Relaxed structures from a DFT study of these cases:
- Sn in place of one Si atom in the top plane of the Si-terminated C54-TiSi2(111) surface; axes a < b < c
- Sn in place of one Si atom 0.6 Å below the Si-terminated C54-TiSi2(111) surface; axes a < b < c
- Sn in place of one Si atom 3.1 Å below the Si-terminated C54-TiSi2(111) surface; axes a < b < c
- Sn in place of one Si atom 4.4 Å below the Si-terminated C54-TiSi2(111) surface; axes a < b < c

They can include metastable forms, forms that only their symmetry keeps from distorting, and reference structures, such as a clean host or a free molecule. Many lattices were held, and may come from another functional. Learned potentials proposed many of the starting structures, and made any amorphous part.

A slab (35 Si, 1 Sn and 18 Ti atoms), relaxed in rev-vdW-DF2 with the first 15 atoms held:
54
Lattice="7.6399 0 0 -3.5942 8.9087 0 0 0 24.4" pbc="T T F"
Si 1.923 2.756 5.5
Si -1.822 5.725 5.5
Si 2.073 8.695 5.5
Si 4.988 2.775 6.434
Si 1.243 5.744 6.434
Si -2.502 8.714 6.434
Ti 3.425 0.784 6.756
Ti -0.319 3.754 6.756
Ti 3.576 6.724 6.756
Ti 6.49 0.804 7.689
Ti 2.746 3.773 7.689
Ti -0.999 6.743 7.689
Si 1.183 1.783 8.011
Si 5.079 4.752 8.011
Si 1.334 7.722 8.011
Si 4.257 1.821 8.928
Si 0.511 4.798 8.929
Si 4.411 7.767 8.928
Si -1.108 2.859 9.21
Si 2.787 5.831 9.212
Si -0.954 8.794 9.22
Si 1.944 2.851 10.141
Si -1.808 5.842 10.146
Si 2.098 8.794 10.144
Ti 0.391 0.863 10.507
Ti 4.28 3.83 10.495
Ti 0.538 6.806 10.508
Ti 3.434 0.902 11.424
Ti -0.314 3.879 11.415
Ti 3.589 6.849 11.423
Si 5.774 1.844 11.713
Si 2.033 4.811 11.712
Si -1.704 7.8 11.763
Si 1.235 1.914 12.704
Si 5.13 4.869 12.685
Si 1.385 7.861 12.709
Si 3.508 2.937 12.965
Si -0.25 5.909 12.988
Si 3.667 8.872 12.99
Si -1.049 2.949 13.741
Si 2.821 5.913 13.735
Si -0.898 8.872 13.912
Ti 5.035 0.98 14.348
Ti 1.262 3.953 14.344
Ti -2.505 6.877 14.301
Ti 0.453 1.039 15.142
Ti 4.37 3.978 15.122
Ti 0.649 6.93 15.137
Si 2.785 2.06 15.401
Si -0.974 5.086 15.487
Si 2.956 8.032 15.499
Si 6.489 2.744 16.101
Si 2.767 5.684 16.09
Sn -1.093 8.507 16.648

A slab (35 Si, 1 Sn and 18 Ti atoms), relaxed in rev-vdW-DF2 with the first 15 atoms held:
54
Lattice="7.6399 0 0 -3.5942 8.9087 0 0 0 24.4" pbc="T T F"
Si 1.923 2.756 5.5
Si -1.822 5.725 5.5
Si 2.073 8.695 5.5
Si 4.988 2.775 6.434
Si 1.243 5.744 6.434
Si -2.502 8.714 6.434
Ti 3.425 0.784 6.756
Ti -0.319 3.754 6.756
Ti 3.576 6.724 6.756
Ti 6.49 0.804 7.689
Ti 2.746 3.773 7.689
Ti -0.999 6.743 7.689
Si 1.183 1.783 8.011
Si 5.079 4.752 8.011
Si 1.334 7.722 8.011
Si 4.261 1.825 8.927
Si 0.514 4.799 8.93
Si 4.407 7.768 8.927
Si -1.108 2.858 9.208
Si 2.789 5.831 9.218
Si -0.958 8.799 9.212
Si 1.944 2.857 10.139
Si -1.8 5.83 10.139
Si 2.098 8.796 10.146
Ti 0.389 0.861 10.504
Ti 4.281 3.837 10.494
Ti 0.541 6.807 10.509
Ti 3.442 0.903 11.417
Ti -0.313 3.882 11.407
Ti 3.583 6.855 11.436
Si 5.781 1.845 11.715
Si 2.036 4.816 11.734
Si -1.714 7.79 11.727
Si 1.234 1.912 12.682
Si 5.124 4.887 12.688
Si 1.388 7.846 12.732
Si 3.507 2.939 12.962
Si -0.24 5.896 12.981
Si 3.655 8.874 13.051
Si -1.044 2.94 13.743
Si 2.822 5.932 13.767
Si -0.907 8.892 13.76
Ti 4.996 1 14.289
Ti 1.272 3.924 14.34
Ti -2.461 6.902 14.331
Ti 0.52 1.095 15.144
Ti 4.388 3.963 15.118
Ti 0.591 6.931 15.149
Si -0.973 5.056 15.448
Si 2.826 2.067 15.455
Si 6.493 2.724 16.114
Si 2.676 5.54 16.085
Sn 2.913 8.175 16.138
Si -1.017 8.646 16.119

A slab (35 Si, 1 Sn and 18 Ti atoms), relaxed in rev-vdW-DF2 with the first 15 atoms held:
54
Lattice="7.6399 0 0 -3.5942 8.9087 0 0 0 24.4" pbc="T T F"
Si 1.923 2.756 5.5
Si -1.822 5.725 5.5
Si 2.073 8.695 5.5
Si 4.988 2.775 6.434
Si 1.243 5.744 6.434
Si -2.502 8.714 6.434
Ti 3.425 0.784 6.756
Ti -0.319 3.754 6.756
Ti 3.576 6.724 6.756
Ti 6.49 0.804 7.689
Ti 2.746 3.773 7.689
Ti -0.999 6.743 7.689
Si 1.183 1.783 8.011
Si 5.079 4.752 8.011
Si 1.334 7.722 8.011
Si 4.259 1.833 8.932
Si 0.512 4.793 8.923
Si 4.41 7.769 8.931
Si -1.101 2.862 9.21
Si 2.783 5.823 9.196
Si -0.947 8.8 9.219
Si 1.953 2.865 10.137
Si -1.791 5.814 10.133
Si 2.099 8.794 10.158
Ti 0.403 0.888 10.496
Ti 4.277 3.853 10.511
Ti 0.539 6.791 10.507
Ti 3.422 0.912 11.444
Ti -0.317 3.876 11.432
Ti 3.577 6.785 11.385
Si 5.732 1.91 11.69
Si 2.017 4.811 11.73
Si -1.686 7.75 11.701
Si 1.305 2.027 12.702
Si 5.131 4.896 12.715
Si 1.235 7.817 12.727
Si 3.549 2.939 13.035
Si -0.251 5.857 13.051
Sn 3.653 8.86 13.078
Si -1.044 2.937 13.803
Si 2.846 5.912 13.752
Si -0.961 8.891 13.782
Ti 4.952 0.973 14.432
Ti 1.289 3.96 14.412
Ti -2.446 6.857 14.461
Ti 4.409 4.029 15.163
Ti 0.649 6.97 15.175
Ti 0.52 1.108 15.312
Si 2.826 2.158 15.565
Si -0.918 5.084 15.567
Si 2.938 8.139 15.736
Si 2.821 5.771 16.112
Si -0.913 8.723 16.149
Si 6.472 2.761 16.184

A slab (35 Si, 1 Sn and 18 Ti atoms), relaxed in rev-vdW-DF2 with the first 15 atoms held:
54
Lattice="7.6399 0 0 -3.5942 8.9087 0 0 0 24.4" pbc="T T F"
Si 1.923 2.756 5.5
Si -1.822 5.725 5.5
Si 2.073 8.695 5.5
Si 4.988 2.775 6.434
Si 1.243 5.744 6.434
Si -2.502 8.714 6.434
Ti 3.425 0.784 6.756
Ti -0.319 3.754 6.756
Ti 3.576 6.724 6.756
Ti 6.49 0.804 7.689
Ti 2.746 3.773 7.689
Ti -0.999 6.743 7.689
Si 1.183 1.783 8.011
Si 5.079 4.752 8.011
Si 1.334 7.722 8.011
Si 4.275 1.817 8.918
Si 0.517 4.803 8.942
Si 4.421 7.784 8.927
Si -1.09 2.844 9.217
Si 2.813 5.862 9.197
Si -0.946 8.798 9.218
Si 1.989 2.764 10.081
Si 2.099 8.806 10.147
Si -1.815 5.841 10.153
Ti 0.393 0.852 10.541
Ti 4.336 3.797 10.519
Ti 0.512 6.846 10.502
Ti 3.438 0.909 11.442
Ti -0.414 3.855 11.436
Ti 3.627 6.926 11.442
Si 5.78 1.812 11.765
Sn 2.031 4.805 11.791
Si -1.689 7.801 11.762
Si 1.39 7.855 12.733
Si 1.236 1.923 12.751
Si 5.1 4.887 12.76
Si -0.297 5.925 13.044
Si 3.569 2.843 13.113
Si 3.674 8.88 13.059
Si -1.049 2.954 13.799
Si -0.876 8.907 13.801
Si 2.886 6.02 13.937
Ti 5.045 0.956 14.437
Ti -2.431 6.931 14.42
Ti 1.284 3.93 14.493
Ti 0.499 1.023 15.195
Ti 4.376 4.009 15.217
Ti 0.647 6.978 15.187
Si 2.817 2.101 15.588
Si -0.936 5.082 15.559
Si 2.974 8.022 15.588
Si -1.102 2.75 16.158
Si -0.959 8.676 16.163
Si 2.737 5.671 16.266
